Relaxed surfaces of SiPS (Pnna)

Miller indices refer to the conventional cell with roughly a = 4.7 Å, b = 9.4 Å, c = 11.4 Å. A slab's termination, or an adsorbate's site, needn't be the most stable one. Unless it was free, the lattice is the bulk crystal's, which may come from another functional.

A (001) slab (8 P, 8 S and 8 Si atoms), relaxed in r2SCAN+rVV10:
24
Lattice="4.6763 0 0 0 9.306 0 0 0 22.1761" pbc="T T F"
S 2.643 3.222 6.669
S 4.371 6.084 6.669
P 0.376 0.787 6.911
P 1.962 8.519 6.911
Si 3.507 4.653 7.986
Si 1.419 2.325 8.187
Si 0.92 6.98 8.187
Si 3.507 0 8.392
P 0.378 3.865 9.466
P 1.96 5.441 9.466
S 2.645 1.433 9.706
S 4.37 7.873 9.706
S 0.306 1.433 12.471
S 2.032 7.873 12.471
P 2.716 3.865 12.71
P 4.298 5.441 12.71
Si 1.169 0 13.784
Si 3.757 2.325 13.99
Si 3.258 6.98 13.99
Si 1.169 4.653 14.19
P 2.714 0.787 15.265
P 4.3 8.519 15.265
S 0.305 3.222 15.507
S 2.033 6.084 15.507

A (001) slab (16 P, 16 S and 16 Si atoms), relaxed in r2SCAN+rVV10 with the first 24 atoms held:
48
Lattice="4.6763 0 0 0 9.306 0 0 0 33.1573" pbc="T T F"
S 0.331 1.428 12.351
S 2.007 7.878 12.351
P 2.728 3.86 12.548
P 4.286 5.446 12.548
Si 1.169 0 13.674
Si 3.761 2.326 13.833
Si 3.254 6.979 13.833
Si 1.169 4.653 13.993
P 2.728 0.793 15.119
P 4.286 8.513 15.119
S 0.331 3.225 15.316
S 2.007 6.081 15.316
S 2.669 3.225 17.841
S 4.345 6.081 17.841
P 0.39 0.793 18.038
P 1.948 8.513 18.038
Si 3.507 4.653 19.165
Si 1.423 2.326 19.324
Si 0.916 6.979 19.324
Si 3.507 0 19.483
P 0.39 3.86 20.61
P 1.948 5.446 20.61
S 2.669 1.428 20.807
S 4.345 7.878 20.807
S 2.643 3.223 6.546
S 4.371 6.083 6.546
P 0.376 0.787 6.788
P 1.962 8.519 6.788
Si 3.507 4.653 7.864
Si 1.418 2.326 8.064
Si 0.92 6.98 8.064
Si 3.507 0 8.267
P 0.378 3.865 9.343
P 1.96 5.441 9.343
S 2.647 1.434 9.58
S 4.368 7.872 9.58
S 0.309 1.434 23.577
S 2.029 7.872 23.577
P 2.716 3.865 23.814
P 4.298 5.441 23.814
Si 1.169 0 24.891
Si 3.756 2.326 25.094
Si 3.259 6.98 25.094
Si 1.169 4.653 25.293
P 2.715 0.787 26.369
P 4.3 8.519 26.369
S 0.305 3.223 26.611
S 2.033 6.083 26.611
